Relaxed structures from a DFT study of an adlayer of OH on Rh(211)

They can include metastable forms and reference structures, such as a clean host or a free molecule. Learned potentials proposed many of the starting structures, and made any amorphous part.

A slab (H19O19Rh72), relaxed in rev-vdW-DF2 with the first 36 atoms held:
110
Lattice="10.4379 0 0 -2.0876 10.227 0 0 0 25" pbc="T T F"
Rh 9.394 0.852 6
Rh 7.307 2.557 6
Rh 5.219 4.261 6
Rh 3.131 5.966 6
Rh 1.044 7.67 6
Rh -1.044 9.375 6
Rh 3.479 0 6.778
Rh 1.392 1.704 6.778
Rh -0.696 3.409 6.778
Rh 7.654 5.114 6.778
Rh 5.567 6.818 6.778
Rh 3.479 8.523 6.778
Rh 5.915 0.852 7.556
Rh 3.827 2.557 7.556
Rh 1.74 4.261 7.556
Rh -0.348 5.966 7.556
Rh 8.002 7.67 7.556
Rh 5.915 9.375 7.556
Rh 0 0 8.334
Rh 8.35 1.704 8.334
Rh 6.263 3.409 8.334
Rh 4.175 5.114 8.334
Rh 2.088 6.818 8.334
Rh 0 8.523 8.334
Rh 2.436 0.852 9.112
Rh 0.348 2.557 9.112
Rh 8.698 4.261 9.112
Rh 6.611 5.966 9.112
Rh 4.523 7.67 9.112
Rh 2.436 9.375 9.112
Rh 6.959 0 9.89
Rh 4.871 1.704 9.89
Rh 2.783 3.409 9.89
Rh 0.696 5.114 9.89
Rh -1.392 6.818 9.89
Rh 6.959 8.523 9.89
Rh 9.379 0.826 10.649
Rh -1.048 9.351 10.648
Rh 7.291 2.529 10.65
Rh 5.212 4.241 10.651
Rh 3.121 5.936 10.666
Rh 1.038 7.647 10.657
Rh 1.425 1.679 11.417
Rh -0.681 3.401 11.403
Rh 7.678 5.109 11.402
Rh 5.562 6.815 11.4
Rh 3.479 8.491 11.437
Rh 1.389 10.196 11.447
Rh 3.84 2.536 12.233
Rh -0.343 5.956 12.202
Rh 7.987 7.687 12.179
Rh 5.885 0.838 12.257
Rh 1.752 4.25 12.256
Rh 5.902 9.385 12.274
Rh 8.378 1.762 12.931
Rh 6.292 3.454 12.915
Rh -0.056 8.486 12.948
Rh -2.087 10.222 12.939
Rh 4.173 5.069 12.998
Rh 2.063 6.785 12.973
Rh 0.336 2.534 13.609
Rh 6.66 6.047 13.621
Rh 8.767 4.367 13.719
Rh 4.491 7.61 13.68
Rh 2.431 9.333 13.701
Rh 2.535 0.881 13.753
Rh 6.722 0.028 14.565
O -0.625 7.964 14.843
O 8.149 1.47 14.934
O 6.378 3.274 14.91
O 1.666 6.357 14.924
O 7.858 9.804 14.883
O 3.751 4.428 15.03
H 9.463 0.389 15.195
H 7.566 2.241 15.223
Rh 6.45 8.401 15.233
H -0.953 8.821 15.222
Rh 2.098 3.168 15.307
H 1.39 7.229 15.31
H 6.576 4.178 15.352
Rh 0.214 5.029 15.387
Rh 8.418 6.612 15.42
H 3.501 5.194 15.599
O 2.228 0.163 15.661
O 0.491 2.029 15.658
Rh 4.704 2.678 15.743
O 4.864 7.193 15.722
O 2.205 8.837 15.698
H 0.846 1.104 15.801
O 9.082 3.836 15.787
H 9.45 2.921 15.87
H 0.716 9.61 15.857
H 5.34 6.341 15.956
H 2.916 8.222 15.976
O 5.527 0.934 16.097
H 4.846 0.206 16.157
O 6.842 5.485 16.16
O 5.476 9.668 16.423
H 2.806 1.271 16.563
O 3.085 2.225 16.811
O 1.665 4.54 16.776
O -0.586 6.191 16.839
O 7.714 7.958 16.77
H 6.976 4.83 16.885
H 4.831 9.101 16.897
O 5.581 3.362 17.38
H -0.986 5.535 17.449
H 7.207 7.403 17.402
H 1.334 4.006 17.527
H 5.828 2.546 17.858
